Relaxed point defects in Ba3Se4I2 (C2/c)

Each is one defect in a periodic cell, named by the atoms that it adds and removes. Nearby atoms may have rearranged, and its site needn't be the most stable one. Unless it was free, the lattice is the bulk crystal's, which may come from another functional.

One interstitial H atom (Ba18HI12Se24, charge +1), relaxed in r2SCAN+rVV10:
55
Lattice="0 10.4298 0 -9.5602 5.2149 8.1144 13.2015 0 8.2194" pbc="T T T"
Ba 2.137 6.179 2.037
Ba -0.52 1.668 2.142
Se 2.241 3.024 3.172
I 1.193 9.367 3.518
Se 6.08 9.302 4.091
Se -0.382 6.283 4.195
Se -1.51 4.172 4.363
I 4.452 6.181 4.74
I -3.161 11.557 4.744
Se 3.455 2.081 5.018
Se -4.152 7.383 4.99
Ba 1.444 4.287 6.093
Ba -1.461 8.797 6.131
Ba -6.446 9.379 6.078
Ba 8.775 9.394 6.148
Ba 6.175 3.451 6.166
Ba -4.382 4.3 6.172
Ba 3.526 9.393 6.207
H -1.458 4.059 6.276
Se 8.87 2.085 7.32
Se 1.224 7.37 7.272
Se -6.374 12.487 7.25
I -7.395 6.199 7.535
I 0.215 11.568 7.539
I 7.788 6.208 7.638
Se -1.437 4.165 7.955
Se -2.557 6.286 8.109
Se -8.996 9.307 8.19
Se 6.21 9.35 8.197
Se 5.077 11.466 8.207
Se 12.634 6.212 8.285
I -4.093 9.312 8.749
I 11.094 9.354 8.84
I 3.524 4.164 8.85
Se 2.4 8.299 9.137
Se -5.145 13.431 9.085
Se 10.002 3.054 9.184
Ba 0.206 6.18 10.163
Ba 5.133 6.946 10.245
Ba 7.75 11.414 10.231
Ba -2.433 12.045 10.189
Ba -5.093 6.141 10.25
Ba 10.078 6.175 10.339
Ba 2.513 11.406 10.271
Se 7.871 8.298 11.344
Se 0.254 13.469 11.319
I 6.736 4.177 11.651
I -0.789 9.346 11.665
Se -2.354 6.21 12.222
Se 4.067 9.34 12.298
Se 5.195 11.457 12.308
I 2.479 6.198 12.859
Se 1.405 12.516 13.179
Ba 4.105 13.88 14.33
Ba 1.518 9.387 14.364

One interstitial H atom (Ba18HI12Se24, charge -1), loosely relaxed in r2SCAN+rVV10:
55
Lattice="0 10.4298 0 -9.5602 5.2149 8.1144 13.2015 0 8.2194" pbc="T T T"
Ba -0.503 1.712 2.008
Ba 2.161 6.227 1.985
Se 2.182 3.093 3.158
I 1.187 9.396 3.405
Se -1.499 4.125 4.08
Se -0.37 6.237 4.056
Se 6.01 9.517 4.068
I -3.082 11.446 4.642
I 4.418 6.29 4.769
Se 3.491 2.181 4.93
Se -4.117 7.324 5.446
Ba -1.351 8.73 5.986
Ba 8.778 9.519 6.037
Ba 1.195 4.172 6.098
Ba -6.413 9.464 6.087
Ba 3.488 9.461 6.14
Ba 6.121 3.558 6.18
Ba -3.967 4.124 6.211
Se 1.309 7.298 7.218
Se -6.377 12.651 7.215
Se 8.819 2.173 7.297
I 0.627 11.184 7.268
I -7.574 6.311 7.539
I 7.841 6.291 7.594
Se -2.791 6.597 7.75
Se -9.05 9.438 8.123
Se 6.197 9.374 8.059
Se 5.076 11.496 8.149
Se -1.264 3.887 8.327
Se 12.572 6.343 8.279
H -0.447 13.091 8.608
I 3.548 4.184 8.792
I 10.979 9.419 8.805
I -4.386 9.712 8.946
Se 2.458 8.239 9.099
Se -5.237 13.629 9.086
Se 9.955 3.102 9.186
Ba 0.066 6.268 10.036
Ba -5.039 6.384 10.046
Ba 7.761 11.302 10.192
Ba 2.518 11.4 10.232
Ba 5.24 6.983 10.251
Ba 10.016 6.248 10.447
Ba -2.602 12.195 10.394
Se 0.269 13.486 11.251
Se 7.854 8.292 11.492
I -0.788 9.45 11.63
I 6.848 4.176 11.721
Se -2.386 6.392 12.165
Se 4.045 9.383 12.279
Se 5.19 11.5 12.267
I 2.373 6.26 12.802
Se 1.414 12.589 13.161
Ba 4.109 13.966 14.283
Ba 1.484 9.484 14.374

One interstitial H atom (Ba18HI12Se24, atomic moments summing to 0.6 μB), loosely relaxed in r2SCAN+rVV10:
55
Lattice="0 10.4298 0 -9.5602 5.2149 8.1144 13.2015 0 8.2194" pbc="T T T"
Ba 2.157 6.217 2.002
Ba -0.491 1.725 2.052
Se 2.209 3.095 3.194
I 1.219 9.411 3.444
Se -0.384 6.247 4.094
Se 6.042 9.422 4.127
Se -1.538 4.145 4.151
I 4.435 6.25 4.742
I -3.146 11.527 4.71
Se 3.443 2.166 5.019
Se -4.188 7.428 5.046
Ba -1.405 8.769 5.961
Ba 1.197 4.21 6.12
Ba -6.428 9.476 6.061
Ba 8.786 9.468 6.097
Ba 6.131 3.526 6.191
Ba -4.093 4.321 6.233
Ba 3.505 9.436 6.194
Se 1.261 7.328 7.226
Se -6.34 12.62 7.211
Se 8.851 2.151 7.286
I 0.506 11.233 7.407
I -7.438 6.289 7.53
I 7.82 6.269 7.596
H -0.666 13.207 7.89
Se -2.693 6.707 8.063
Se -9.005 9.399 8.126
Se 6.222 9.367 8.174
Se 5.085 11.484 8.2
Se -1.406 4.008 8.313
Se 12.628 6.308 8.258
I 3.522 4.168 8.793
I 11.047 9.407 8.831
I -4.239 9.521 8.821
Se 2.428 8.259 9.102
Se -5.186 13.547 9.095
Se 9.995 3.096 9.162
Ba 0.108 6.262 10.114
Ba -5.111 6.253 10.217
Ba 5.153 6.936 10.246
Ba 7.764 11.435 10.206
Ba 10.071 6.21 10.343
Ba 2.517 11.407 10.264
Ba -2.533 12.123 10.358
Se 0.259 13.501 11.248
Se 7.857 8.317 11.353
I 6.818 4.205 11.719
I -0.784 9.409 11.655
Se -2.386 6.32 12.233
Se 4.076 9.379 12.281
Se 5.199 11.507 12.278
I 2.445 6.26 12.818
Se 1.421 12.591 13.144
Ba 4.126 13.959 14.298
Ba 1.51 9.469 14.353
